Relaxed structures from a DFT study of an adatom of H on free-standing monolayer 2H-WTe2

They can include metastable forms and reference structures, such as a clean host or a free molecule. Learned potentials proposed many of the starting structures, and made any amorphous part.

A slab (HTe72W36, charge -1), relaxed in r2SCAN+rVV10:
109
Lattice="21.2283 0 0 -10.6142 18.3843 0 0 0 20" pbc="T T F"
Te 10.615 2.043 8.135
Te 8.847 5.108 8.133
Te 12.383 5.108 8.134
Te -3.538 8.173 8.135
Te 3.538 8.174 8.135
Te 7.077 8.172 8.135
Te 10.615 8.171 8.134
Te 14.152 8.172 8.135
Te -5.304 11.234 8.135
Te -1.766 11.235 8.13
Te 1.766 11.235 8.131
Te 5.304 11.233 8.134
Te 0 14.295 8.131
Te -1.766 17.361 8.135
Te 1.766 17.361 8.134
Te 3.541 2.043 8.16
Te 7.072 2.041 8.162
Te 14.158 2.041 8.162
Te 17.69 2.043 8.161
Te -1.767 5.109 8.16
Te 1.768 5.112 8.156
Te 5.304 5.104 8.162
Te 15.926 5.103 8.162
Te 0 8.17 8.154
Te 8.846 11.242 8.162
Te 12.382 11.242 8.162
Te -7.071 14.3 8.16
Te -3.537 14.298 8.153
Te 3.538 14.299 8.154
Te 7.07 14.297 8.158
Te 10.614 14.301 8.162
Te -5.302 17.358 8.157
Te 5.302 17.359 8.159
Te 0.003 2.026 8.331
Te -8.86 17.375 8.333
Te 8.856 17.371 8.329
W 8.857 3.073 9.935
W 12.373 3.072 9.935
W 7.09 6.135 9.935
W 10.614 6.129 9.932
W 14.141 6.134 9.936
W -3.529 6.151 9.946
W 3.528 6.151 9.945
W -5.305 9.193 9.932
W -1.776 9.204 9.935
W 1.777 9.204 9.934
W 5.306 9.194 9.931
W 8.846 9.181 9.935
W 12.383 9.181 9.936
W -3.53 12.243 9.935
W 3.531 12.243 9.934
W -7.051 12.253 9.946
W 0 12.255 9.931
W 7.05 12.252 9.946
W -1.754 15.32 9.935
W 1.755 15.321 9.934
W -3.522 18.363 9.946
W 0.001 18.382 9.931
W 3.52 18.364 9.946
W 3.649 0.048 10.001
W 17.584 0.047 10.001
W 1.867 3.135 10.001
W 5.294 3.056 9.958
W 15.936 3.056 9.959
W 19.367 3.128 10.002
W 0.002 6.132 9.959
W 10.614 12.275 9.959
W 8.831 15.206 10.001
W 12.395 15.208 10.003
W -5.3 15.318 9.959
W 5.302 15.317 9.958
W 21.221 0 10.202
Te 7.094 2.043 11.729
Te 10.615 2.041 11.731
Te 14.135 2.043 11.73
Te 5.317 5.122 11.729
Te 8.851 5.11 11.733
Te 12.378 5.11 11.733
Te 15.912 5.121 11.731
Te -3.542 8.189 11.738
Te 0 8.196 11.731
Te 3.543 8.189 11.737
Te 7.075 8.172 11.731
Te 10.614 8.166 11.733
Te 14.154 8.173 11.731
Te -5.292 11.222 11.738
Te -1.763 11.237 11.735
Te 1.763 11.237 11.734
Te 5.292 11.221 11.738
Te 8.837 11.221 11.73
Te 12.391 11.222 11.731
Te -3.514 14.285 11.731
Te 0 14.291 11.734
Te 3.516 14.286 11.73
Te -1.75 17.357 11.737
Te 1.75 17.356 11.738
Te 3.58 2.066 11.814
Te 17.651 2.065 11.815
Te 0.005 2.241 11.777
Te -1.786 5.172 11.777
Te 1.788 5.174 11.78
Te 7.026 14.249 11.779
Te -7.026 14.252 11.778
Te 10.614 14.256 11.814
Te -8.676 17.27 11.776
Te -5.238 17.344 11.78
Te 5.238 17.345 11.778
Te 8.67 17.262 11.778
H 21.217 0.001 11.87

A slab (HTe72W36, charge -1), relaxed in r2SCAN+rVV10:
109
Lattice="21.2283 0 0 -10.6142 18.3843 0 0 0 20" pbc="T T F"
Te 3.583 2.068 8.141
Te 10.636 2.05 8.149
Te 1.776 5.141 8.12
Te 8.867 5.119 8.132
Te 3.545 8.18 8.142
Te 7.093 8.186 8.149
Te -1.774 11.232 8.149
Te 1.759 11.233 8.146
Te 5.3 11.233 8.141
Te -0.007 14.292 8.146
Te 3.523 14.29 8.148
Te -5.274 17.352 8.121
Te -1.757 17.364 8.142
Te 1.764 17.358 8.141
Te 7.099 2.043 8.172
Te 14.175 2.047 8.17
Te 17.719 2.026 8.205
Te -1.749 5.074 8.194
Te 5.319 5.126 8.172
Te 12.404 5.117 8.163
Te 15.946 5.097 8.195
Te -3.534 8.163 8.173
Te -0.003 8.158 8.188
Te 10.634 8.184 8.163
Te 14.165 8.178 8.163
Te -5.312 11.242 8.173
Te 8.861 11.253 8.17
Te 12.387 11.262 8.196
Te -7.095 14.333 8.195
Te -3.551 14.303 8.189
Te 7.059 14.282 8.183
Te 10.615 14.331 8.205
Te 5.284 17.356 8.182
Te 8.795 17.334 8.254
Te 0.069 1.99 8.382
Te -8.855 17.448 8.382
W 8.881 3.094 9.942
W 7.119 6.144 9.942
W 3.51 6.156 9.949
W 1.789 9.203 9.949
W 5.31 9.201 9.94
W 3.528 12.249 9.944
W -0.009 12.251 9.949
W -1.75 15.332 9.949
W 1.758 15.315 9.945
W 0.009 18.382 9.941
W 3.76 0.09 9.994
W 15.943 3.044 9.988
W 5.315 3.069 9.953
W 12.399 3.069 9.953
W 19.428 3.09 10.036
W 1.957 3.212 9.993
W -3.509 6.133 9.982
W 0.031 6.099 9.98
W 10.618 6.13 9.95
W 14.164 6.143 9.966
W -5.305 9.194 9.968
W -1.779 9.21 9.963
W 8.857 9.203 9.953
W 12.402 9.195 9.967
W -3.528 12.239 9.964
W 7.053 12.228 9.958
W -7.057 12.279 9.983
W 10.607 12.285 9.989
W 5.267 15.298 9.966
W 8.8 15.264 10.017
W 12.39 15.28 10.037
W -5.317 15.362 9.981
W -3.528 18.346 9.95
W 3.503 18.379 9.958
W 7.004 18.373 10.017
W 10.441 18.283 10.198
Te 7.112 2.049 11.722
Te 10.625 2.045 11.739
Te 0.12 2.16 11.748
Te 5.33 5.135 11.722
Te 12.389 5.113 11.749
Te 0.01 8.182 11.739
Te 3.553 8.188 11.747
Te 7.084 8.179 11.739
Te 10.622 8.173 11.75
Te 1.763 11.235 11.747
Te -3.523 14.302 11.74
Te -0.002 14.293 11.747
Te -8.682 17.408 11.749
Te -1.747 17.368 11.748
Te 14.144 2.04 11.762
Te 17.679 2.033 11.824
Te 3.625 2.094 11.819
Te -1.753 5.133 11.806
Te 8.86 5.115 11.755
Te 15.93 5.11 11.763
Te 1.809 5.184 11.827
Te -3.532 8.181 11.769
Te 14.162 8.176 11.771
Te -5.295 11.235 11.77
Te -1.761 11.239 11.768
Te 5.285 11.218 11.752
Te 8.838 11.229 11.762
Te 12.39 11.241 11.763
Te 7.004 14.229 11.775
Te -7.046 14.299 11.807
Te 3.501 14.277 11.754
Te 10.599 14.293 11.826
Te 5.211 17.336 11.776
Te -5.22 17.36 11.828
Te 1.744 17.352 11.752
Te 8.57 17.204 11.866
H 10.373 18.244 11.88

A slab (HTe72W36, charge -1), relaxed in r2SCAN+rVV10:
109
Lattice="21.2283 0 0 -10.6142 18.3843 0 0 0 20" pbc="T T F"
Te 3.535 2.044 7.633
Te 7.074 2.042 7.643
Te 10.616 2.042 7.641
Te 14.158 2.042 7.644
Te 17.697 2.044 7.634
Te -1.763 5.105 7.649
Te 1.768 5.105 7.648
Te 5.307 5.109 7.643
Te 8.846 5.108 7.641
Te 12.387 5.108 7.641
Te 15.926 5.109 7.643
Te -3.534 8.173 7.646
Te 0.002 8.173 7.648
Te 3.538 8.173 7.647
Te 7.076 8.174 7.643
Te 10.617 8.176 7.643
Te 14.157 8.174 7.643
Te -5.305 11.241 7.648
Te -1.765 11.235 7.648
Te 1.77 11.235 7.648
Te 5.31 11.241 7.648
Te 8.845 11.239 7.633
Te 12.388 11.24 7.633
Te -3.54 14.298 7.648
Te 0.002 14.298 7.647
Te 3.545 14.298 7.649
Te -5.308 17.36 7.633
Te -1.767 17.361 7.643
Te 1.772 17.361 7.643
Te 5.311 17.36 7.633
Te 0.002 2.037 7.653
Te -7.08 14.303 7.653
Te 7.084 14.303 7.653
Te 10.616 14.314 7.653
Te -8.856 17.356 7.653
Te 8.859 17.357 7.654
W 3.539 0 9.418
W 10.617 0.001 9.44
W 17.692 0.001 9.419
W 1.775 3.062 9.444
W 5.302 3.065 9.436
W 8.848 3.065 9.438
W 12.384 3.066 9.438
W 15.931 3.065 9.437
W 19.457 3.062 9.444
W -3.535 6.13 9.443
W 0.003 6.134 9.446
W 3.539 6.13 9.443
W 7.078 6.13 9.44
W 10.617 6.128 9.438
W 14.155 6.129 9.44
W -5.303 9.194 9.443
W -1.766 9.194 9.447
W 1.77 9.194 9.447
W 5.309 9.194 9.443
W 8.844 9.2 9.437
W 12.389 9.2 9.437
W -3.532 12.255 9.446
W 0.003 12.256 9.447
W 3.536 12.254 9.446
W 7.083 12.254 9.444
W 10.616 12.257 9.418
W 14.15 12.254 9.444
W -5.305 15.327 9.444
W -1.767 15.32 9.443
W 1.771 15.32 9.443
W 5.31 15.327 9.444
W -3.54 18.379 9.436
W 3.545 18.379 9.437
W 8.86 15.328 9.47
W 12.373 15.328 9.47
W 10.616 18.372 9.47
Te 0.002 2.049 11.245
Te 3.537 2.026 11.236
Te 7.074 2.041 11.23
Te 10.616 2.045 11.237
Te 14.159 2.042 11.23
Te 17.696 2.026 11.237
Te -1.767 5.105 11.241
Te 1.772 5.105 11.241
Te 5.308 5.104 11.237
Te 8.848 5.107 11.237
Te 12.385 5.107 11.238
Te 15.925 5.104 11.238
Te -3.537 8.171 11.242
Te 0.002 8.173 11.246
Te 3.542 8.171 11.241
Te 7.082 8.175 11.238
Te 10.617 8.177 11.23
Te 14.151 8.175 11.237
Te -5.308 11.237 11.241
Te -1.766 11.235 11.246
Te 1.77 11.235 11.247
Te 5.313 11.237 11.241
Te 8.862 11.248 11.237
Te 12.371 11.248 11.237
Te -7.069 14.297 11.244
Te -3.538 14.303 11.241
Te 0.002 14.302 11.242
Te 3.542 14.302 11.24
Te 7.074 14.297 11.244
Te -5.322 17.37 11.236
Te -1.771 17.365 11.237
Te 1.775 17.365 11.238
Te 5.326 17.37 11.238
Te 10.616 14.339 11.294
Te -8.877 17.344 11.294
Te 8.879 17.345 11.292
H 10.624 16.337 12.367

A slab (HTe72W36, charge -1, net moment 2 μB), relaxed in r2SCAN+rVV10:
109
Lattice="21.2283 0 0 -10.6142 18.3843 0 0 0 20" pbc="T T F"
Te -0.007 2.026 7.619
Te 7.073 2.041 7.591
Te 10.615 2.04 7.591
Te 14.153 2.041 7.6
Te 17.69 2.042 7.608
Te 3.534 2.059 7.573
Te -1.772 5.099 7.613
Te 1.761 5.099 7.612
Te 5.305 5.114 7.587
Te 8.844 5.109 7.591
Te 12.383 5.106 7.597
Te 15.92 5.106 7.604
Te -3.542 8.169 7.61
Te -0.006 8.167 7.606
Te 3.531 8.17 7.6
Te 7.072 8.172 7.598
Te 10.613 8.172 7.6
Te 14.151 8.17 7.604
Te -5.315 11.236 7.613
Te -1.775 11.232 7.607
Te 1.763 11.232 7.604
Te 5.305 11.236 7.604
Te 8.84 11.235 7.599
Te 12.383 11.235 7.608
Te -7.094 14.301 7.619
Te -3.549 14.296 7.612
Te -0.004 14.293 7.6
Te 3.538 14.297 7.604
Te 7.079 14.3 7.609
Te 10.618 14.304 7.631
Te -8.851 17.359 7.637
Te -5.295 17.351 7.573
Te -1.764 17.357 7.588
Te 1.769 17.359 7.598
Te 5.305 17.358 7.599
Te 8.852 17.364 7.631
W 3.574 0.021 9.346
W 0.002 -0.002 9.441
W 10.61 -0.001 9.388
W 17.671 0.002 9.401
W 1.761 3.047 9.403
W 5.3 3.072 9.38
W 8.846 3.064 9.383
W 12.38 3.062 9.391
W 15.918 3.065 9.4
W 19.459 3.057 9.412
W -0.006 6.129 9.405
W 3.542 6.127 9.394
W 7.073 6.125 9.388
W 10.611 6.126 9.39
W 14.148 6.126 9.398
W 17.685 6.125 9.404
W -1.771 9.191 9.404
W 1.764 9.189 9.4
W 5.302 9.189 9.395
W 8.841 9.192 9.394
W 12.382 9.189 9.4
W 15.915 9.189 9.404
W 10.606 12.239 9.401
W -3.541 12.251 9.405
W -0.005 12.254 9.4
W 3.533 12.253 9.398
W 7.076 12.256 9.401
W 14.145 12.26 9.412
W -8.846 15.322 9.441
W -5.326 15.322 9.404
W -1.768 15.324 9.394
W 1.764 15.317 9.395
W 5.307 15.32 9.402
W 8.837 15.315 9.42
W -3.535 18.374 9.38
W 3.537 18.38 9.394
Te 3.545 2.033 11.18
Te 7.072 2.04 11.169
Te 10.608 2.042 11.183
Te 14.145 2.04 11.189
Te 17.68 2.041 11.201
Te 0 2.052 11.22
Te -1.774 5.107 11.201
Te 1.772 5.102 11.19
Te 5.308 5.102 11.187
Te 8.841 5.102 11.183
Te 12.376 5.103 11.189
Te 15.914 5.105 11.197
Te -3.542 8.169 11.198
Te -0.001 8.17 11.2
Te 3.536 8.167 11.192
Te 7.072 8.165 11.187
Te 10.608 8.165 11.189
Te 14.147 8.165 11.197
Te -5.31 11.231 11.201
Te -1.771 11.234 11.2
Te 1.765 11.232 11.195
Te 5.303 11.23 11.192
Te 8.837 11.225 11.199
Te 12.376 11.226 11.201
Te -7.068 14.293 11.22
Te -3.541 14.304 11.19
Te -0.004 14.299 11.192
Te 3.532 14.297 11.192
Te 7.064 14.292 11.206
Te 10.601 14.276 11.208
Te -5.313 17.374 11.18
Te -1.772 17.366 11.187
Te 1.762 17.362 11.187
Te 5.295 17.36 11.199
Te 8.82 17.363 11.207
Te -8.897 17.333 11.293
H 11.092 16.617 12.427

A slab (HTe72W36, charge -1), relaxed in HSE06:
109
Lattice="21.1208 0 0 -10.5604 18.2912 0 0 0 20" pbc="T T F"
Te 0 2.024 7.648
Te 3.515 2.033 7.626
Te 7.037 2.03 7.635
Te 10.561 2.031 7.633
Te 14.084 2.03 7.637
Te 17.606 2.032 7.628
Te -1.757 5.078 7.641
Te 1.756 5.078 7.64
Te 5.277 5.082 7.635
Te 8.799 5.082 7.633
Te 12.322 5.082 7.634
Te 15.843 5.081 7.636
Te -3.519 8.131 7.639
Te 0 8.13 7.64
Te 3.518 8.131 7.638
Te 7.039 8.132 7.636
Te 10.561 8.134 7.636
Te 14.082 8.132 7.637
Te -5.282 11.183 7.641
Te -1.76 11.178 7.641
Te 1.759 11.178 7.64
Te 5.282 11.183 7.64
Te 8.798 11.183 7.628
Te 12.322 11.183 7.628
Te -7.048 14.231 7.65
Te -3.525 14.225 7.641
Te 0 14.224 7.638
Te 3.525 14.225 7.641
Te 7.048 14.231 7.649
Te 10.56 14.242 7.647
Te -8.815 17.267 7.647
Te -5.282 17.27 7.625
Te -1.761 17.272 7.636
Te 1.761 17.273 7.636
Te 5.282 17.271 7.627
Te 8.814 17.267 7.65
W 3.52 -0.002 9.407
W 10.561 0 9.43
W 17.6 -0.001 9.411
W 1.764 3.047 9.434
W 5.274 3.048 9.426
W 8.801 3.049 9.427
W 12.319 3.049 9.428
W 15.848 3.048 9.428
W 19.357 3.046 9.435
W -3.519 6.099 9.433
W 0.001 6.101 9.436
W 3.519 6.098 9.432
W 7.04 6.097 9.43
W 10.561 6.097 9.428
W 14.081 6.097 9.431
W -5.278 9.147 9.433
W -1.759 9.146 9.436
W 1.759 9.146 9.435
W 5.279 9.147 9.432
W 8.798 9.152 9.427
W 12.322 9.152 9.428
W -3.518 12.193 9.436
W 0 12.193 9.436
W 3.517 12.192 9.436
W 7.044 12.191 9.435
W 10.56 12.197 9.411
W 14.077 12.191 9.436
W -5.279 15.249 9.434
W -1.76 15.241 9.432
W 1.759 15.241 9.432
W 5.28 15.248 9.435
W -3.525 18.286 9.426
W 3.524 18.285 9.428
W 8.814 15.249 9.464
W 12.305 15.25 9.464
W 10.561 18.277 9.464
Te 0.001 2.04 11.233
Te 3.517 2.014 11.223
Te 7.036 2.03 11.218
Te 10.56 2.033 11.224
Te 14.084 2.03 11.219
Te 17.604 2.015 11.226
Te -1.761 5.079 11.228
Te 1.762 5.079 11.228
Te 5.279 5.077 11.224
Te 8.801 5.08 11.224
Te 12.32 5.081 11.225
Te 15.842 5.077 11.225
Te -3.521 8.129 11.229
Te 0 8.131 11.233
Te 3.521 8.129 11.228
Te 7.043 8.132 11.224
Te 10.56 8.134 11.219
Te 14.078 8.133 11.225
Te -5.283 11.178 11.229
Te -1.759 11.178 11.232
Te 1.759 11.178 11.232
Te 5.283 11.178 11.229
Te 8.814 11.189 11.225
Te 12.307 11.189 11.225
Te -7.035 14.224 11.232
Te -3.522 14.229 11.228
Te 0 14.228 11.229
Te 3.521 14.229 11.228
Te 7.034 14.223 11.234
Te -5.298 17.282 11.224
Te -1.765 17.276 11.224
Te 1.764 17.276 11.225
Te 5.296 17.281 11.226
Te 10.56 14.263 11.285
Te -8.835 17.255 11.286
Te 8.833 17.256 11.283
H 10.57 16.27 12.375

A slab (HTe72W36, charge -1), relaxed in HSE06:
109
Lattice="21.1208 0 0 -10.5604 18.2912 0 0 0 20" pbc="T T F"
Te 10.583 2.037 8.148
Te 3.58 2.068 8.131
Te 1.766 5.115 8.115
Te 8.821 5.094 8.132
Te 3.521 8.141 8.138
Te -1.773 11.17 8.148
Te 1.742 11.171 8.149
Te 5.264 11.171 8.148
Te -0.015 14.212 8.146
Te 3.496 14.211 8.147
Te -5.248 17.264 8.113
Te -1.75 17.27 8.134
Te 1.747 17.263 8.144
Te 7.07 2.029 8.171
Te 14.102 2.032 8.166
Te 17.63 2.004 8.215
Te -1.742 5.032 8.193
Te 5.291 5.11 8.173
Te 12.339 5.088 8.166
Te 15.866 5.063 8.202
Te -3.522 8.115 8.176
Te -0.008 8.107 8.196
Te 7.056 8.147 8.153
Te 10.575 8.143 8.168
Te 14.088 8.134 8.163
Te -5.294 11.184 8.175
Te 8.81 11.196 8.17
Te 12.316 11.208 8.205
Te -3.544 14.23 8.193
Te 7.009 14.2 8.188
Te -7.075 14.266 8.193
Te 10.55 14.264 8.216
Te 8.725 17.231 8.237
Te 5.243 17.26 8.184
Te 0.077 1.961 8.398
Te -8.822 17.378 8.397
W 5.297 3.059 9.946
W 8.84 3.077 9.939
W 3.486 6.135 9.947
W 7.085 6.116 9.941
W 5.274 9.146 9.943
W 1.779 9.152 9.95
W -0.019 12.183 9.948
W 3.498 12.185 9.946
W 1.741 15.227 9.944
W -1.744 15.255 9.946
W -3.503 18.243 9.943
W -0.003 18.285 9.938
W 3.756 0.106 9.984
W 12.339 3.047 9.952
W 15.854 3.016 9.989
W 19.337 3.066 10.038
W 1.969 3.2 9.985
W -3.485 6.095 9.983
W 0.024 6.051 9.979
W 10.562 6.098 9.951
W 14.089 6.112 9.967
W 12.337 9.145 9.968
W 15.835 9.143 9.968
W -1.778 9.16 9.963
W 8.809 9.162 9.957
W -7.025 12.225 9.983
W -3.517 12.171 9.962
W 7.013 12.156 9.961
W 10.538 12.222 9.993
W 5.225 15.212 9.967
W 8.732 15.189 10.02
W 12.322 15.212 10.039
W -5.308 15.287 9.977
W 3.475 18.286 9.957
W 6.959 18.258 10.018
W 10.334 18.16 10.2
Te 7.08 2.033 11.712
Te 10.571 2.031 11.735
Te 0.144 2.126 11.726
Te 5.301 5.113 11.715
Te 12.324 5.082 11.746
Te 0.005 8.13 11.732
Te 7.045 8.137 11.739
Te 10.565 8.13 11.748
Te 1.743 11.173 11.746
Te 5.248 11.155 11.75
Te -3.517 14.231 11.729
Te -0.013 14.215 11.744
Te -1.742 17.275 11.747
Te 1.724 17.259 11.745
Te -8.647 17.353 11.726
Te 14.067 2.023 11.764
Te 17.587 2.01 11.818
Te 3.622 2.091 11.81
Te -1.744 5.092 11.81
Te 8.813 5.087 11.753
Te 15.849 5.077 11.757
Te 1.8 5.151 11.824
Te -3.519 8.134 11.766
Te 3.528 8.144 11.752
Te 14.086 8.132 11.772
Te -5.276 11.177 11.766
Te -1.761 11.178 11.767
Te 8.786 11.171 11.769
Te 12.322 11.187 11.759
Te 6.952 14.146 11.775
Te -7.022 14.235 11.809
Te 3.471 14.199 11.756
Te 10.534 14.226 11.821
Te 5.165 17.24 11.774
Te -5.198 17.276 11.821
Te 8.489 17.096 11.883
H 10.259 18.12 11.887

A slab (HTe72W36, charge -2, net moment 1 μB), relaxed in r2SCAN+rVV10:
109
Lattice="21.2283 0 0 -10.6142 18.3843 0 0 0 20" pbc="T T F"
Te 3.582 2.018 8.106
Te 10.613 2.035 8.14
Te 17.645 2.019 8.105
Te -0.001 8.211 8.096
Te -0.001 14.3 8.147
Te 7.075 2.043 8.19
Te 14.15 2.044 8.189
Te -1.747 5.09 8.24
Te 1.744 5.091 8.241
Te 5.303 5.089 8.176
Te 8.844 5.104 8.158
Te 12.381 5.104 8.159
Te 15.922 5.09 8.177
Te -3.529 8.167 8.164
Te 3.527 8.166 8.164
Te 7.07 8.164 8.154
Te 10.613 8.169 8.153
Te 14.156 8.165 8.153
Te -5.305 11.231 8.155
Te -1.771 11.235 8.163
Te 1.769 11.235 8.164
Te 5.303 11.231 8.156
Te 8.846 11.24 8.182
Te 12.38 11.24 8.183
Te -7.071 14.304 8.18
Te -3.532 14.298 8.154
Te 3.531 14.298 8.155
Te 7.07 14.304 8.18
Te 10.613 14.309 8.17
Te -5.305 17.356 8.192
Te -1.765 17.358 8.155
Te 1.762 17.359 8.155
Te 5.303 17.357 8.191
Te -8.857 17.389 8.329
Te 8.855 17.39 8.329
Te 0 2.076 8.351
W -0.001 12.27 9.948
W 10.613 0.006 9.951
W 3.634 0.087 10.014
W 17.591 0.089 10.014
W 1.982 3.018 10.019
W 5.268 3.03 9.98
W 15.958 3.03 9.979
W 19.245 3.017 10.019
W 8.876 3.062 9.955
W 12.349 3.062 9.955
W 3.557 6.143 9.966
W 7.082 6.129 9.956
W 10.612 6.132 9.951
W 14.143 6.13 9.955
W 17.67 6.143 9.966
W -0.002 6.29 9.975
W -1.729 9.185 9.953
W 1.728 9.184 9.953
W 5.307 9.19 9.951
W 8.841 9.173 9.954
W 12.385 9.173 9.954
W 15.919 9.19 9.95
W -7.055 12.255 9.962
W -3.54 12.263 9.951
W 3.539 12.263 9.952
W 7.053 12.254 9.963
W 10.613 12.286 9.974
W 8.843 15.227 10.011
W 12.385 15.227 10.011
W -5.282 15.298 9.973
W -1.762 15.313 9.952
W 1.761 15.313 9.952
W 5.281 15.3 9.973
W -3.514 18.366 9.964
W 3.512 18.366 9.964
W -0.001 0.032 10.178
Te 7.098 2.043 11.741
Te 14.128 2.044 11.741
Te 8.849 5.106 11.748
Te 12.377 5.106 11.747
Te -1.767 5.15 11.736
Te 1.764 5.151 11.735
Te -3.533 8.184 11.747
Te 3.531 8.183 11.748
Te -1.768 11.238 11.736
Te 1.766 11.238 11.736
Te 8.838 11.222 11.743
Te 12.389 11.222 11.743
Te 10.613 2.033 11.765
Te 0 2.288 11.758
Te 5.317 5.107 11.756
Te 15.909 5.107 11.754
Te -0.001 8.238 11.823
Te 7.069 8.167 11.751
Te 10.613 8.166 11.751
Te 14.157 8.167 11.751
Te -5.294 11.223 11.751
Te 5.293 11.223 11.752
Te -7.033 14.262 11.784
Te -3.512 14.286 11.761
Te -0.001 14.296 11.752
Te 3.511 14.287 11.762
Te 7.032 14.262 11.784
Te 10.614 14.27 11.827
Te -8.695 17.291 11.783
Te -5.249 17.341 11.776
Te 5.247 17.343 11.776
Te 8.692 17.292 11.782
Te -1.75 17.353 11.754
Te 1.748 17.353 11.754
H -0.002 0.108 11.85
Te 3.62 2.034 11.904
Te 17.606 2.036 11.903

A slab (HTe72W36, charge -2, net moment 1 μB), relaxed in r2SCAN+rVV10:
109
Lattice="21.2283 0 0 -10.6142 18.3843 0 0 0 20" pbc="T T F"
Te -0.004 2.028 7.646
Te 3.528 2.038 7.618
Te 7.068 2.037 7.635
Te 10.611 2.039 7.627
Te 14.152 2.038 7.631
Te 17.692 2.038 7.619
Te -1.769 5.098 7.634
Te 1.76 5.099 7.638
Te 5.299 5.104 7.63
Te 8.84 5.105 7.627
Te 12.381 5.105 7.627
Te 15.921 5.104 7.632
Te -3.541 8.168 7.636
Te -0.005 8.168 7.635
Te 3.531 8.169 7.634
Te 7.069 8.169 7.63
Te 10.61 8.172 7.631
Te 14.15 8.171 7.631
Te -5.314 11.238 7.634
Te -1.774 11.231 7.635
Te 1.762 11.231 7.635
Te 5.303 11.237 7.635
Te 8.838 11.236 7.618
Te 12.38 11.237 7.619
Te -7.091 14.301 7.646
Te -3.549 14.294 7.638
Te -0.005 14.294 7.635
Te 3.538 14.294 7.635
Te 7.077 14.299 7.643
Te 10.606 14.31 7.635
Te 8.851 17.349 7.636
Te -8.862 17.352 7.645
Te -5.316 17.356 7.619
Te -1.775 17.357 7.629
Te 1.765 17.357 7.631
Te 5.306 17.356 7.619
W 3.536 -0.001 9.408
W 1.774 3.054 9.429
W 5.289 3.06 9.421
W 8.845 3.064 9.422
W 12.377 3.063 9.422
W 15.927 3.058 9.421
W 19.448 3.058 9.429
W -0.008 6.127 9.431
W 3.533 6.125 9.427
W 7.071 6.124 9.424
W 10.61 6.123 9.422
W 14.148 6.126 9.425
W 17.691 6.123 9.427
W -1.772 9.19 9.431
W 1.762 9.19 9.431
W 5.302 9.191 9.426
W 8.837 9.198 9.42
W 12.382 9.199 9.42
W 15.917 9.194 9.427
W -3.542 12.249 9.431
W 7.077 12.248 9.428
W 14.142 12.249 9.429
W -0.005 12.25 9.431
W 3.53 12.251 9.43
W 10.609 12.257 9.398
W -5.313 15.328 9.43
W -1.774 15.318 9.427
W 1.766 15.317 9.427
W 5.301 15.324 9.428
W -3.55 18.37 9.422
W -0.006 18.381 9.424
W 3.54 18.375 9.42
W 7.075 18.379 9.4
W 8.857 15.325 9.455
W 12.354 15.321 9.456
W 10.602 18.358 9.455
Te -0.004 2.04 11.224
Te 3.532 2.023 11.223
Te 7.068 2.038 11.208
Te 10.611 2.041 11.218
Te 14.152 2.038 11.21
Te 17.69 2.018 11.218
Te -1.774 5.098 11.225
Te 1.765 5.1 11.221
Te 5.302 5.1 11.219
Te 8.842 5.104 11.218
Te 12.378 5.104 11.219
Te 15.919 5.099 11.217
Te -3.545 8.166 11.221
Te -0.005 8.168 11.228
Te 3.535 8.167 11.221
Te 7.075 8.171 11.217
Te 10.61 8.173 11.21
Te 14.144 8.172 11.218
Te -5.317 11.234 11.225
Te -1.774 11.231 11.228
Te 1.763 11.231 11.227
Te 5.306 11.233 11.221
Te 8.856 11.245 11.217
Te 12.361 11.246 11.217
Te -7.081 14.295 11.224
Te -3.546 14.298 11.221
Te -0.004 14.298 11.221
Te 3.536 14.298 11.222
Te 7.066 14.292 11.223
Te -5.327 17.367 11.222
Te -1.777 17.362 11.219
Te 1.769 17.362 11.217
Te 5.321 17.367 11.217
Te 10.604 14.336 11.286
Te -8.873 17.346 11.265
Te 8.871 17.335 11.283
H 10.563 16.296 12.382
